Relaxed structures: Fd-3m HfW2(100) on Cm AlGa3N4(010) [wurtzite (11-20)]

2 cells of HfW2(100) on 1 of AlGa3N4(010), with [011] along [001]; the film is strained by +2.5% and −3.9% in the plane and +0.8% along its normal. The learned potential PET-MAD placed the film on the substrate, for up to three pairs of terminations. DFT then relaxed up to 6 Å on each side of the interface, with the rest of the substrate held and the rest of the film rigid, and the same atoms of each slab alone.

The interface (12 Al, 36 Ga, 14 Hf, 48 N and 28 W atoms), relaxed in r2SCAN+rVV10:
138
Lattice="5.4754 0 0 0.0009 10.2742 0 0 0 44.8" pbc="T T F"
N 0.877 0.645 6.871
N 0.904 5.853 6.914
N 2.712 8.364 6.927
N 2.756 3.216 6.979
Ga 1.083 2.449 7.136
Ga 2.538 5.029 7.121
Ga 2.558 10.172 7.123
Al 1.093 7.612 7.155
Ga 5.45 0.002 8.44
Ga 5.462 5.155 8.44
N 3.646 0.691 8.48
Al 3.665 2.589 8.472
N 5.436 3.203 8.49
N 3.65 5.781 8.482
Ga 3.67 7.72 8.451
N 0.036 8.324 8.505
Ga 2.737 0.014 10.097
N 0.9 0.633 10.06
Ga 0.919 2.582 10.098
N 2.783 3.173 10.079
Ga 2.731 5.136 10.091
N 0.909 5.814 10.065
Al 0.922 7.716 10.097
N 2.714 8.336 10.073
N 3.658 0.689 11.654
Al 3.653 2.587 11.654
N 5.441 3.205 11.654
Ga 0.01 5.158 11.654
N 3.652 5.774 11.654
Ga 3.652 7.718 11.654
N 0.042 8.312 11.654
Ga 0.001 10.273 11.654
Ga 2.747 0.021 13.235
N 0.914 0.637 13.235
Ga 0.914 2.581 13.235
N 2.779 3.175 13.235
Ga 2.738 5.136 13.235
N 0.921 5.827 13.235
Al 0.916 7.724 13.235
N 2.704 8.342 13.235
N 3.658 0.689 14.815
Al 3.653 2.587 14.815
N 5.441 3.205 14.815
Ga 0.01 5.158 14.815
N 3.652 5.774 14.815
Ga 3.652 7.718 14.815
N 0.042 8.312 14.815
Ga 0.001 10.273 14.815
Ga 2.747 0.021 16.396
N 0.914 0.637 16.396
Ga 0.914 2.581 16.396
N 2.779 3.175 16.396
Ga 2.738 5.136 16.396
N 0.921 5.827 16.396
Al 0.916 7.724 16.396
N 2.704 8.342 16.396
N 3.658 0.689 17.977
Al 3.653 2.587 17.977
N 5.441 3.205 17.977
Ga 0.01 5.158 17.977
N 3.652 5.774 17.977
Ga 3.652 7.718 17.977
N 0.042 8.312 17.977
Ga 0.001 10.273 17.977
Ga 0.922 2.579 19.535
N 2.775 3.183 19.538
Al 0.926 7.722 19.535
N 2.711 8.346 19.546
Ga 2.748 0.021 19.567
N 0.912 0.637 19.574
Ga 2.74 5.143 19.572
N 0.919 5.821 19.573
Al 3.664 2.596 21.1
N 5.443 3.212 21.086
Ga 3.672 7.727 21.121
N 0.043 8.323 21.079
Ga 0 0.001 21.178
N 3.655 0.695 21.156
Ga 0.006 5.158 21.176
N 3.648 5.786 21.166
Ga 0.93 2.584 22.633
N 2.76 3.224 22.634
Al 0.922 7.723 22.63
Ga 2.739 0.035 22.75
N 2.696 8.368 22.663
N 0.907 0.651 22.784
Ga 2.726 5.173 22.764
N 0.906 5.831 22.78
N 5.424 3.253 24.12
N 0.002 8.365 24.08
Al 3.63 2.661 24.18
N 3.654 0.763 24.306
Ga 3.551 7.849 24.31
N 3.609 5.807 24.375
Ga 0.065 5.158 24.494
Ga 0.07 10.265 24.487
Hf 0.653 2.457 25.891
Hf 0.612 7.615 25.897
W 3.374 0.895 26.322
W 3.345 6.027 26.371
W 3.298 3.527 26.753
W 3.277 8.702 26.786
Hf 0.591 4.919 27.634
Hf 0.589 10.065 27.639
W 1.98 2.267 28.544
W 4.693 2.269 28.528
W 4.678 7.407 28.535
W 1.965 7.401 28.552
Hf 3.333 4.858 29.482
Hf 3.336 10.002 29.495
W 0.593 1.007 30.436
W 0.589 6.142 30.438
W 0.591 3.566 30.454
W 0.589 8.702 30.455
Hf 3.331 2.284 31.394
Hf 3.332 7.421 31.394
W 1.962 4.853 32.346
W 4.7 4.852 32.346
W 1.963 9.99 32.346
W 4.701 9.989 32.346
Hf 0.594 2.285 33.318
Hf 0.594 7.422 33.318
W 3.332 0.996 34.254
W 3.333 3.572 34.253
W 3.333 6.133 34.254
W 3.333 8.71 34.253
Hf 0.596 4.853 35.22
Hf 0.597 9.99 35.22
W 1.974 2.284 36.16
W 4.695 2.288 36.162
W 1.975 7.421 36.16
W 4.695 7.425 36.162
Hf 3.334 4.855 37.069
Hf 3.335 9.992 37.069
W 0.598 0.929 37.902
W 0.595 3.643 37.904
W 0.598 6.066 37.902
W 0.595 8.78 37.904

The strained slab of Fd-3m HfW2(100) alone (14 Hf and 28 W atoms), relaxed in r2SCAN+rVV10:
42
Lattice="5.4754 0 0 0.0009 10.2742 0 0 0 25.6" pbc="T T F"
Hf 0.649 2.325 6.816
Hf 0.649 7.462 6.816
W 3.387 1.034 7.486
W 3.387 3.616 7.486
W 3.386 6.171 7.486
W 3.387 8.753 7.486
Hf 0.649 4.893 8.524
Hf 0.649 10.03 8.524
W 2.025 2.325 9.41
W 4.748 2.325 9.41
W 2.026 7.462 9.41
W 4.748 7.462 9.411
Hf 3.386 4.893 10.358
Hf 3.387 10.03 10.358
W 0.648 1.044 11.316
W 0.649 3.606 11.316
W 0.649 6.181 11.316
W 0.649 8.743 11.316
Hf 3.386 2.325 12.266
Hf 3.387 7.462 12.266
W 2.018 4.893 13.218
W 4.755 4.893 13.217
W 2.018 10.03 13.218
W 4.756 10.03 13.217
Hf 0.649 2.325 14.19
Hf 0.649 7.462 14.19
W 3.387 1.036 15.126
W 3.388 3.613 15.125
W 3.388 6.173 15.126
W 3.388 8.75 15.125
Hf 0.651 4.893 16.092
Hf 0.652 10.03 16.092
W 2.029 2.325 17.032
W 4.75 2.328 17.034
W 2.03 7.462 17.032
W 4.75 7.465 17.034
Hf 3.389 4.895 17.941
Hf 3.39 10.032 17.941
W 0.653 0.969 18.774
W 0.65 3.683 18.776
W 0.653 6.106 18.774
W 0.65 8.82 18.776

The interface (12 Al, 36 Ga, 14 Hf, 48 N and 28 W atoms), relaxed in r2SCAN+rVV10:
138
Lattice="5.4754 0 0 0.0009 10.2742 0 0 0 44.8" pbc="T T F"
N 0.877 0.645 6.899
N 0.904 5.853 6.941
N 2.756 3.216 7.007
N 2.712 8.364 6.954
Ga 2.538 5.029 7.148
Ga 1.083 2.449 7.163
Al 1.093 7.612 7.182
Ga 2.558 10.172 7.151
Ga 5.45 0.002 8.467
N 3.646 0.691 8.507
Al 3.665 2.589 8.5
N 5.436 3.203 8.518
Ga 5.462 5.155 8.468
N 3.65 5.781 8.509
Ga 3.67 7.72 8.478
N 0.036 8.324 8.532
Ga 2.737 0.014 10.124
N 0.9 0.633 10.088
Ga 0.919 2.582 10.125
N 2.783 3.173 10.106
Ga 2.731 5.136 10.118
N 0.909 5.814 10.093
Al 0.922 7.716 10.124
N 2.714 8.336 10.101
N 3.658 0.689 11.681
Al 3.653 2.587 11.681
N 5.441 3.205 11.681
Ga 0.01 5.158 11.681
N 3.652 5.774 11.681
Ga 3.652 7.718 11.681
N 0.042 8.312 11.681
Ga 0.001 10.273 11.681
Ga 2.747 0.021 13.262
N 0.914 0.637 13.262
Ga 0.914 2.581 13.262
N 2.779 3.175 13.262
Ga 2.738 5.136 13.262
N 0.921 5.827 13.262
Al 0.916 7.724 13.262
N 2.704 8.342 13.262
N 3.658 0.689 14.843
Al 3.653 2.587 14.843
N 5.441 3.205 14.843
Ga 0.01 5.158 14.843
N 3.652 5.774 14.843
Ga 3.652 7.718 14.843
N 0.042 8.312 14.843
Ga 0.001 10.273 14.843
Ga 2.747 0.021 16.424
N 0.914 0.637 16.424
Ga 0.914 2.581 16.424
N 2.779 3.175 16.424
Ga 2.738 5.136 16.424
N 0.921 5.827 16.424
Al 0.916 7.724 16.424
N 2.704 8.342 16.424
N 3.658 0.689 18.004
Al 3.653 2.587 18.004
N 5.441 3.205 18.004
Ga 0.01 5.158 18.004
N 3.652 5.774 18.004
Ga 3.652 7.718 18.004
N 0.042 8.312 18.004
Ga 0.001 10.273 18.004
Ga 2.743 0.022 19.581
N 0.913 0.645 19.576
Ga 0.917 2.585 19.579
N 2.776 3.184 19.581
Ga 2.736 5.143 19.586
N 0.921 5.829 19.577
Al 0.919 7.728 19.579
N 2.708 8.347 19.584
Ga 5.464 0.008 21.149
N 0.034 8.33 21.148
N 3.653 0.698 21.162
Al 3.656 2.596 21.159
N 5.441 3.221 21.155
Ga 5.475 5.168 21.151
N 3.649 5.787 21.169
Ga 3.653 7.728 21.175
Ga 2.744 0.014 22.734
N 0.913 0.676 22.701
Ga 0.921 2.606 22.722
N 2.777 3.208 22.726
N 0.92 5.86 22.701
Al 0.914 7.75 22.719
N 2.704 8.356 22.744
Ga 2.74 5.154 22.751
N 3.668 0.726 24.32
N 5.386 3.25 24.306
N 5.452 8.367 24.274
Ga 0.07 0.145 24.364
Al 3.608 2.641 24.371
Ga 0.078 5.308 24.362
N 3.663 5.799 24.368
Ga 3.578 7.815 24.488
W 2.265 0.552 25.778
W 1.3 3.206 25.756
W 2.25 5.653 25.805
W 1.325 8.366 25.782
Hf 4.498 4.423 27.002
Hf 4.463 9.551 27.017
W 0.399 1.872 27.769
W 3.114 1.873 27.79
W 0.4 7.011 27.772
W 3.113 7.01 27.796
Hf 1.762 4.442 28.752
Hf 1.754 9.583 28.754
W 4.513 0.598 29.71
W 4.492 3.156 29.711
W 4.515 5.732 29.712
W 4.489 8.292 29.716
Hf 1.762 1.879 30.647
Hf 1.762 7.015 30.648
W 0.395 4.447 31.609
W 3.133 4.447 31.609
W 0.396 9.585 31.609
W 3.133 9.584 31.609
Hf 4.502 1.879 32.562
Hf 4.502 7.016 32.562
W 1.765 0.593 33.51
W 1.765 3.165 33.511
W 1.766 5.73 33.51
W 1.765 8.302 33.511
Hf 4.502 4.447 34.48
Hf 4.502 9.585 34.48
W 0.397 1.879 35.415
W 3.135 1.881 35.416
W 0.397 7.017 35.415
W 3.135 7.019 35.416
Hf 1.765 4.447 36.322
Hf 1.766 9.584 36.322
W 4.506 0.602 37.297
W 4.506 3.167 37.303
W 4.507 5.739 37.297
W 4.507 8.304 37.303
Hf 1.769 1.883 38.007
Hf 1.769 7.02 38.007

The strained slab of Fd-3m HfW2(100) alone (14 Hf and 28 W atoms), relaxed in r2SCAN+rVV10:
42
Lattice="5.4754 0 0 0.0009 10.2742 0 0 0 25.6" pbc="T T F"
W 1.704 0.719 6.801
W 1.699 3.417 6.799
W 1.705 5.856 6.801
W 1.7 8.554 6.799
Hf 4.44 4.636 7.638
Hf 4.441 9.773 7.638
W 0.323 2.068 8.559
W 3.081 2.068 8.558
W 0.323 7.205 8.559
W 3.081 7.205 8.558
Hf 1.702 4.637 9.531
Hf 1.702 9.774 9.531
W 4.439 0.783 10.474
W 4.44 3.353 10.474
W 4.44 5.92 10.474
W 4.44 8.491 10.474
Hf 1.702 2.068 11.431
Hf 1.702 7.205 11.431
W 0.333 4.637 12.381
W 3.07 4.636 12.38
W 0.333 9.774 12.381
W 3.071 9.774 12.38
Hf 4.439 2.068 13.333
Hf 4.44 7.206 13.333
W 1.703 0.782 14.281
W 1.702 3.355 14.282
W 1.703 5.919 14.281
W 1.702 8.492 14.282
Hf 4.439 4.637 15.251
Hf 4.44 9.774 15.251
W 0.334 2.069 16.186
W 3.072 2.071 16.187
W 0.335 7.206 16.186
W 3.073 7.208 16.187
Hf 1.703 4.637 17.094
Hf 1.703 9.774 17.094
W 4.444 0.792 18.069
W 4.444 3.357 18.074
W 4.444 5.929 18.069
W 4.444 8.494 18.074
Hf 1.706 2.073 18.778
Hf 1.707 7.21 18.778
